Relaxed structures: amorphous La54Zr39Si7 oxynitride with 45% N

A learned potential made each cell by melting and quenching, and DFT then relaxed it at 0 K.

A cell of the glass, with its volume free (La22N26O32Si3Zr16), relaxed in r2SCAN+rVV10:
99
Lattice="11.5864 0 0 0 11.5864 0 0 0 11.5864" pbc="T T T"
N 9.387 0.656 0.163
O 1.644 9.367 0.448
N 6.79 3.238 0.539
Zr 6.865 5.307 0.505
O 2.31 0.629 0.618
La 3.533 2.764 0.606
La 3.266 7.405 0.685
O 7.425 9.395 0.847
N 10.49 3.268 1.255
N 2.692 5.018 1.268
O 5.447 6.749 1.331
Zr 8.203 11.193 1.508
N 5.977 0.295 1.724
N 10.192 7.227 1.751
Zr 9.882 5.153 2.039
Zr 1.763 10.739 2.03
Zr 6.456 2.329 2.48
N 7.706 5.529 2.478
N 4.585 3.128 2.653
N 0.343 5.255 2.806
Si 2.024 5.394 2.793
La 8.1 8.05 2.759
N 9.505 10.338 2.811
O 2.277 7.073 2.958
N 3.45 10.282 3.041
O 8.156 1.113 3.062
La 10.341 1.939 3.155
N 0.402 0.254 3.29
N 0.613 9.234 3.283
La 5.074 5.677 3.38
Zr 11.445 7.334 3.45
Zr 5.236 11.113 3.498
Si 11.02 10.416 3.636
Si 8.011 4.966 4.07
O 7.242 3.504 4.155
N 9.688 4.779 4.21
O 6.547 9.633 4.153
N 2.723 4.749 4.259
Zr 3.835 2.848 4.55
O 9.711 7.93 4.501
N 5.462 1.258 4.58
La 2.643 8.719 4.845
La 8.328 11.096 5.043
N 7.452 6.22 5.153
N 4.555 7.18 5.166
La 0.436 4.183 5.278
O 10.573 10.573 5.273
O 10.808 2.073 5.61
N 5.02 4.202 5.633
O 0.205 6.696 5.551
O 2.31 2.105 5.697
Zr 9.626 6.419 5.917
La 0.823 0.417 6.035
Zr 5.924 8.523 5.97
Zr 6.478 2.542 6.064
Zr 3.398 5.581 6.258
O 1.444 9.796 6.541
O 4.518 9.845 6.485
O 7.841 1.119 6.618
Zr 6.358 5.518 6.816
O 7.441 9.85 6.827
N 1.882 4.6 7.175
O 10.444 4.85 7.219
N 7.5 4.012 7.415
N 5.198 1.97 7.548
O 2.992 7.329 7.572
La 9.584 2.539 7.668
N 9.314 7.324 7.704
O 6.038 7.439 7.732
La 10.324 9.437 7.737
La 5.902 11.411 7.759
O 4.573 5.038 8.044
La 2.977 2.67 8.12
La 0.824 6.434 8.19
O 1.844 0.509 8.499
La 2.564 9.628 8.466
O 10.359 0.331 8.572
O 0.564 8.785 9.092
La 9.156 5.557 9.189
Zr 4.516 6.73 9.214
La 6.131 3.173 9.478
N 8.116 2.015 9.597
Zr 8.763 0.011 9.895
O 6.738 10.887 9.921
O 10.573 3.231 9.982
N 9.332 9.529 9.968
La 7.2 8.56 10.106
O 4.562 8.756 10.067
N 6.326 5.968 10.152
O 2.799 6.379 10.22
O 11.189 6.32 10.265
La 0.57 1.068 10.364
O 4.56 1.502 10.378
O 1.857 2.947 10.377
La 11.059 8.494 11.332
Zr 9.026 2.803 11.359
La 4.8 11.132 11.415
La 0.601 4.597 11.464
O 8.843 5.071 11.553

A cell of the glass, with its volume free (La22N26O32Si3Zr16), relaxed in r2SCAN+rVV10:
99
Lattice="11.8347 0 0 0 11.8347 0 0 0 11.8347" pbc="T T T"
N 8.686 3.406 0.038
O 9.362 6.597 0.073
N 11.596 1.713 0.429
O 7.424 0.323 0.556
Zr 10.666 3.462 0.721
N 3.093 9.193 0.722
Zr 5.775 5.202 0.756
Zr 2.263 4.338 0.988
O 5.833 3.216 1.418
O 0.299 4.839 1.423
O 11.78 10.472 1.354
N 5.092 7.039 1.539
La 7.88 7.759 1.587
N 11.72 7.818 1.592
La 10.082 0.277 1.713
La 2.042 0.383 1.701
O 6.195 9.776 1.678
N 2.575 2.705 2.093
Zr 7.843 3.436 2.093
N 7.503 5.399 2.092
O 9.486 9.507 2.136
Si 11.117 9.226 2.227
Zr 4.272 9.321 2.322
N 9.842 2.705 2.581
N 3.024 5.515 2.551
La 6.5 0.039 2.718
N 3.939 11.286 3.037
Si 4.295 6.559 3.057
N 0.406 0.662 3.203
La 4.393 3.315 3.478
La 0.969 6.854 3.531
La 0.388 2.999 3.586
N 8.745 0.067 3.766
N 3.806 7.994 3.895
O 11.393 9.331 3.87
N 7.681 7.714 3.985
N 7.37 3.291 4.145
N 5.24 5.665 4.243
Zr 7.308 5.605 4.308
N 11.488 5.214 4.502
Zr 8.989 1.901 4.561
La 8.929 9.548 4.645
O 6.171 10.659 4.755
La 0.116 11.464 5.1
Zr 4.103 11.511 5.089
N 4.764 1.569 5.389
N 2.14 3.72 5.403
La 5.803 8.462 5.443
O 10.809 1.777 5.503
O 2.287 0.342 6.04
O 1.555 6.714 6.122
Zr 0.549 4.912 6.197
La 3.662 5.855 6.183
O 8.061 1.495 6.448
N 7.658 5.482 6.403
Zr 3.148 2.334 6.476
O 4.486 10.218 6.684
O 7.855 9.438 6.895
La 6.689 3.322 6.977
O 4.4 3.935 7.241
O 10.655 7.188 7.421
La 6.734 11.476 7.369
Zr 9.405 5.507 7.499
O 4.701 7.575 7.453
O 11.192 11.281 7.467
N 10.998 4.089 7.587
La 10.045 1.539 7.835
O 2.713 1.954 8.388
O 1.875 4.991 8.426
La 1.464 11.78 8.415
La 0.992 7.33 8.568
Zr 4.039 9.314 8.554
La 9.531 8.939 8.728
O 8.455 3.895 8.807
N 2.067 9.47 8.907
O 8.252 0.216 9.048
O 8.736 6.592 9.085
La 6.463 7.05 9.071
O 5.803 2.456 9.159
O 5.176 10.9 9.203
Zr 0.324 3.892 9.262
N 11.824 1.811 9.415
La 3.838 3.562 9.563
O 7.648 8.884 10.076
N 4.773 8.194 10.224
O 11.223 8.224 10.261
La 7.478 1.83 10.546
Zr 8.845 5.074 10.621
N 10.961 4.768 10.685
O 6.682 5.507 10.849
O 1.637 0.24 10.945
Si 0.765 1.65 10.915
O 1.782 3.041 10.959
N 1.651 6.905 11.046
La 6.225 10.226 11.106
La 1.122 9.545 11.334
O 3.914 5.009 11.605
Zr 3.58 7.359 11.656
Zr 11.493 6.639 11.759

A cell of the glass, with its volume free (La22N26O32Si3Zr16), relaxed in r2SCAN+rVV10:
99
Lattice="11.6758 0 0 0 11.6758 0 0 0 11.6758" pbc="T T T"
N 10.88 1.175 0.008
La 5.664 6.286 0.122
La 5.697 10.795 0.057
O 5.418 3.539 0.164
O 0.365 9.992 0.267
N 10.649 5.372 0.604
N 8.526 3.095 0.807
O 1.988 0.429 1.043
O 2.018 4.074 1.039
N 8.173 11.446 1.021
La 3.515 2.197 1.27
O 1.494 7.741 1.26
O 3.824 9.708 1.404
Zr 9.473 1.372 1.52
Zr 8.372 9.5 1.736
O 5.608 0.976 1.809
Zr 6.617 3.047 1.83
N 6.691 8.414 1.85
O 4.341 6.543 2.046
La 11.638 3.728 2.177
O 6.823 5.133 2.225
La 8.957 6.244 2.216
La 1.689 10.025 2.239
O 10.071 8.448 2.266
La 2.139 6.153 2.636
Zr 4.781 8.541 2.812
N 4.774 3.412 3.185
N 10.652 1.844 3.259
Zr 6.742 0.136 3.408
N 7.498 2.099 3.481
Zr 5.433 5.509 3.724
N 8.25 10.295 3.744
N 1.85 2.787 3.774
N 10.376 5.15 3.751
O 2.801 8.173 3.792
O 5.337 10.197 3.884
O 0.682 11.09 4.09
Si 3.376 3.421 4.269
La 10.408 9.64 4.421
O 3.395 5.132 4.515
Zr 0.51 1.386 4.601
N 5.453 7.423 4.575
La 9.195 3.166 4.794
Zr 6.977 8.921 4.943
O 6.649 4.681 5.11
Zr 5.977 2.617 5.169
N 8.681 7.723 5.206
N 6.056 0.582 5.319
Zr 10.13 6.31 5.453
N 3.967 2.534 5.586
La 3.825 11.477 5.75
Zr 3.624 7.554 5.928
O 10.815 2.09 6.129
O 11.207 7.742 6.489
O 1.323 0.689 6.581
O 10.268 10.575 6.586
N 3.497 9.387 6.749
O 7.414 2.706 6.792
N 9.522 4.946 6.786
N 7.133 9.594 6.846
O 2.17 6.686 7.048
La 7.162 0.308 7.409
La 6.69 5.451 7.379
Zr 11.015 0.481 7.503
N 4.88 6.951 7.523
La 9.135 8.635 7.534
La 2.773 2.6 7.571
La 1.412 9.359 8.006
N 4.359 0.719 8.147
Zr 9.252 3.276 8.128
La 0.125 5.993 8.264
N 9.303 1.155 8.413
N 4.812 4.151 8.365
La 5.374 9.062 8.487
Zr 3.49 5.721 8.62
N 1.818 4.409 8.769
O 7.394 7.601 9.06
O 11.476 11.064 9.205
O 7.806 4.056 9.355
N 10.567 3.928 9.541
O 9.85 7.095 9.544
Si 3.473 0.354 9.573
N 1.084 7.758 9.64
La 5.849 2.638 9.73
O 6.976 11.236 9.718
O 2.104 1.439 9.799
N 2.795 10.499 9.851
Si 8.443 7.485 10.283
La 9.232 11.369 10.385
O 3.797 6.254 10.521
La 0.941 3.51 10.618
O 5.301 8.613 10.833
O 4.397 0.936 10.862
Zr 0.887 0.01 11.061
Zr 9.264 4.457 11.052
La 2.936 8.404 11.102
O 8.81 8.848 11.149
O 8.058 6.283 11.337
La 11.27 7.78 11.523

A cell of the glass, with its volume free (La23N27O32Si3Zr16), relaxed in r2SCAN+rVV10:
101
Lattice="11.7475 0 0 0 11.7475 0 0 0 11.7475" pbc="T T T"
N 1.803 2.41 0.239
La 2.958 10.374 0.157
O 10.867 3.906 0.262
La 3.22 5.516 0.276
Zr 7.945 6.999 0.295
N 4.701 3.297 0.547
O 1.065 5.822 0.487
La 0.161 7.959 0.528
O 3.25 7.907 0.635
O 7.58 5.045 0.822
N 0.629 10.21 0.841
N 7.817 10.923 1.013
N 10.317 0.96 1.086
Si 4.844 7.992 1.173
N 5.162 9.67 1.515
O 7.186 1.782 1.627
N 3.333 0.446 1.731
Zr 5.406 0.483 1.943
Zr 3.018 2.603 2.04
La 0.124 4.561 2.324
N 7.758 7.635 2.321
O 2.627 4.656 2.5
O 10.861 6.85 2.466
La 0.613 0.218 2.577
Zr 8.87 0.774 2.556
La 6.412 3.827 2.577
N 4.897 6.974 2.573
Zr 7.453 9.781 2.773
O 4.731 2.28 3.31
Si 6.419 7.1 3.391
Zr 9.094 6.233 3.47
O 1.761 2.18 3.575
N 6.145 11.328 3.6
N 8.961 10.666 3.848
N 10.465 1.214 3.957
O 7.822 2.281 4.041
N 10.128 4.524 4.002
La 4.406 9.657 3.965
N 6.994 5.656 4.132
La 3.041 6.208 4.429
La 11.711 8.273 4.382
N 6.398 8.495 4.409
O 0.4 10.724 4.621
N 2.43 8.595 4.809
Zr 9.504 2.754 4.952
N 9.609 7.164 5.183
La 3.374 1.921 5.312
N 0.772 6.157 5.251
Zr 10.215 11.369 5.341
La 6.761 0.677 5.592
O 3.698 11.372 5.816
Zr 7.864 8.611 5.945
Zr 10.684 5.569 6.023
Zr 1.897 10.205 6.077
N 9.113 0.967 6.515
N 5.614 2.805 6.613
La 7.08 5.04 6.585
N 9.32 4.007 6.677
O 3.532 5.928 6.673
O 9.302 9.879 6.666
O 0.342 9.012 6.829
O 2.523 3.104 7.027
O 6.685 10.158 6.987
O 1.078 0.098 7.232
N 7.572 7.278 7.359
La 1.636 7.186 7.572
O 2.763 9.45 7.846
O 11.153 6.107 7.973
Zr 3.713 4.46 8.085
O 6.477 0.747 8.235
Si 5.934 2.323 8.206
La 9.489 2.399 8.334
Zr 8.279 10.824 8.328
La 4.466 11.031 8.38
O 5.499 5.453 8.602
La 1.511 1.793 8.653
O 7.246 3.107 8.99
La 9.596 7.723 8.964
La 5.956 7.791 8.995
O 10.11 10.006 9.104
La 0.637 10.216 9.07
N 4.616 2.608 9.285
O 11.475 3.024 9.479
N 2.48 5.13 9.522
O 8.808 0.525 9.768
N 7.517 9.585 9.782
O 2.825 0.19 9.91
O 0.416 7.917 9.859
O 11.661 0.484 10.149
La 0.158 5.188 10.141
O 7.904 6.312 10.056
O 4.645 9.617 10.104
La 6.293 4.63 10.57
Zr 3.888 1.793 11.046
La 7.374 1.523 11.139
N 5.425 0.312 11.397
Zr 6.286 10.056 11.398
La 9.917 10.702 11.417
Zr 11.554 2.065 11.489
O 9.655 8.035 11.481
N 5.934 7.543 11.627

A cell of the glass, with its volume free (La22N26O32Si3Zr16), relaxed in r2SCAN+rVV10:
99
Lattice="11.6536 0 0 0 11.6536 0 0 0 11.6536" pbc="T T T"
La 10.938 1.567 0.002
O 9.12 3.084 0.063
Zr 1.973 4.022 0.086
O 11.191 7.047 0.073
N 5.566 7.746 0.168
N 5.869 4.904 0.292
O 1.236 9.696 0.445
O 4.067 10.995 0.498
O 6.839 10.642 0.55
O 9.32 11.389 0.612
La 10.158 5.194 1.033
Zr 7.071 6.646 0.979
O 5.808 1.714 1.136
Zr 4.8 3.57 1.38
N 0.319 3.496 1.647
O 8.584 8.141 1.57
O 0.241 0.6 1.735
La 3.868 6.769 1.68
La 11.356 8.582 1.82
N 3.047 4.577 1.884
Zr 8.307 10.134 2.022
La 7.952 2.399 2.07
La 2.193 11.096 2.216
O 1.835 7.493 2.492
N 8.445 4.76 2.84
La 5.431 11.447 2.799
O 10.85 6.541 2.991
O 7.724 0.249 3.105
Zr 0.181 2.085 3.133
N 6.389 6.598 3.085
N 5.895 3.575 3.193
O 6.755 9.486 3.301
La 1.171 5.379 3.415
Si 6.865 4.966 3.573
N 3.954 9.675 3.605
O 9.598 9.708 3.573
O 0.95 9.835 3.629
O 9.896 1.886 3.773
O 1.731 1.061 3.949
La 8.74 7.306 4.008
Zr 2.38 8.504 4.251
O 3.948 7.019 4.374
Zr 5.562 8.315 4.462
O 0.336 3.5 4.764
O 4.893 0.888 4.862
La 8.989 11.508 5.101
La 9.37 3.837 5.218
N 7.107 4.817 5.296
O 1.367 6.825 5.278
La 5.212 3.196 5.54
N 7.134 7.859 5.86
La 1.308 11.554 5.921
O 9.804 6.275 6.061
O 1.919 9.332 6.105
Si 0.911 3.499 6.327
N 2.596 3.687 6.436
La 3.409 5.941 6.453
O 8.744 1.956 6.553
La 11.605 8.087 6.598
O 10.728 10.552 6.642
Zr 4.926 11.582 6.607
N 4.868 9.344 6.686
N 7.186 11.142 6.808
O 0.657 1.987 7.046
Zr 7.161 5.918 7.144
N 11.362 4.386 7.158
Zr 6.756 9.108 7.459
N 3.079 0.025 7.642
N 5.455 1.73 7.644
Si 10.198 5.582 7.567
N 5.386 5.19 7.817
Zr 7.459 1.167 7.906
Zr 3.082 9.166 7.896
N 8.787 4.754 8.136
N 2.737 7.161 8.182
La 2.958 2.307 8.353
N 10.7 6.889 8.542
La 10.654 2.655 8.639
N 7.197 7.47 8.73
Zr 10.789 10.61 8.719
N 0.91 9.535 8.75
O 9.291 0.533 9.024
O 6.454 10.447 9.597
O 0.17 0.501 9.671
Zr 8.996 7.421 9.737
La 4.646 6.499 9.756
N 9.373 9.526 9.815
N 3.724 9.202 9.881
O 7.244 1.487 10.062
La 1.029 7.407 10.059
O 0.497 3.353 10.325
La 7.478 4.112 10.261
La 2.066 10.882 10.402
Zr 8.2 11.092 10.533
La 5.122 1.072 10.744
O 2.627 5.875 11.064
Zr 5.284 9.586 11.126
N 3.446 2.699 11.159
N 8.437 6.021 11.172

A cell of the glass, with its volume free (La22N26O32Si3Zr16), relaxed in r2SCAN+rVV10:
99
Lattice="11.624 0 0 0 11.624 0 0 0 11.624" pbc="T T T"
Si 5.413 10.232 0.081
N 5.431 0.351 0.195
La 11.556 5.636 0.314
O 3.931 9.554 0.345
N 6.94 6.247 0.368
La 11.578 1.24 0.549
La 11.188 8.992 0.494
N 1.702 7.825 1.05
O 3.383 5.538 1.176
O 9.309 1.502 1.253
N 6.478 9.462 1.257
N 4.094 2.729 1.462
O 7.932 4.044 1.677
Zr 2.182 3.434 1.827
N 10.117 6.877 1.832
La 2.35 10.109 1.876
La 8.404 11.047 1.918
La 5.393 4.595 1.953
Zr 8.283 6.052 1.995
O 10.982 10.728 2.036
Zr 4.98 1.025 2.241
N 0.727 5.071 2.449
N 1.118 1.83 2.564
Zr 2.313 6.593 2.664
Zr 5.77 8.987 3.13
N 4.5 10.707 3.124
N 6.524 1.807 3.217
O 7.094 7.115 3.292
La 8.819 2.72 3.525
O 3.168 4.759 3.746
Zr 11.055 6.205 3.689
O 9.055 5.113 3.833
O 9.145 0.358 3.921
N 3.928 7.507 3.853
La 11.56 0.122 4.031
O 7.257 9.893 4.048
O 3.843 1.7 4.083
N 0.923 7.552 4.063
N 1.944 10.401 4.335
N 6.016 4.693 4.511
La 1.654 3.165 4.912
Zr 3.691 11.353 4.924
Zr 5.541 2.544 4.991
Zr 7.472 6.018 5.013
O 11.02 2.188 5.131
Zr 4.279 5.824 5.144
Zr 2.354 8.547 5.216
O 0.162 4.961 5.364
O 9.77 6.925 5.48
La 7.723 11.543 5.569
O 7.61 2.305 5.67
O 4.059 9.66 6.041
O 3.947 3.691 6.222
N 5.212 0.836 6.324
La 10.575 8.86 6.429
N 1.718 1.214 6.537
N 6.26 6.941 6.472
Zr 10.406 5.251 6.703
O 8.329 5.094 6.835
N 3.168 6.723 6.828
N 10.119 11.292 6.798
O 1.149 8.871 6.883
Zr 11.279 1.407 7.024
Zr 3.577 1.704 7.472
O 10.592 3.382 7.648
La 7.661 2.98 7.889
La 4.82 8.584 7.9
N 11.131 6.522 8.133
Zr 7.466 6.556 8.071
Zr 1.653 7.187 8.208
La 4.121 4.873 8.403
N 8.786 8.145 8.465
O 5.395 2.713 8.602
O 2.683 3.111 8.79
N 3.584 0.422 9.057
O 11.534 1.014 9.147
La 1.699 10.741 9.146
La 5.96 0.211 9.211
Si 10.29 7.648 9.158
O 2.819 8.579 9.172
O 11.286 8.984 9.26
La 9.659 11.169 9.303
N 8.146 1.282 9.394
La 0.616 3.715 9.405
N 5.811 6.665 9.412
O 7.669 4.863 9.59
N 2.115 5.794 9.636
N 5.888 9.694 10.093
Si 6.433 5.52 10.554
O 10.092 7.161 10.694
La 3.938 2.302 10.771
O 5.368 4.328 10.903
La 7.635 8.364 10.975
O 10.557 3.612 11.153
La 3.493 7.283 11.177
La 8.388 2.902 11.328
O 9.207 10.117 11.426
O 1.059 10.889 11.414
O 1.64 3.027 11.56
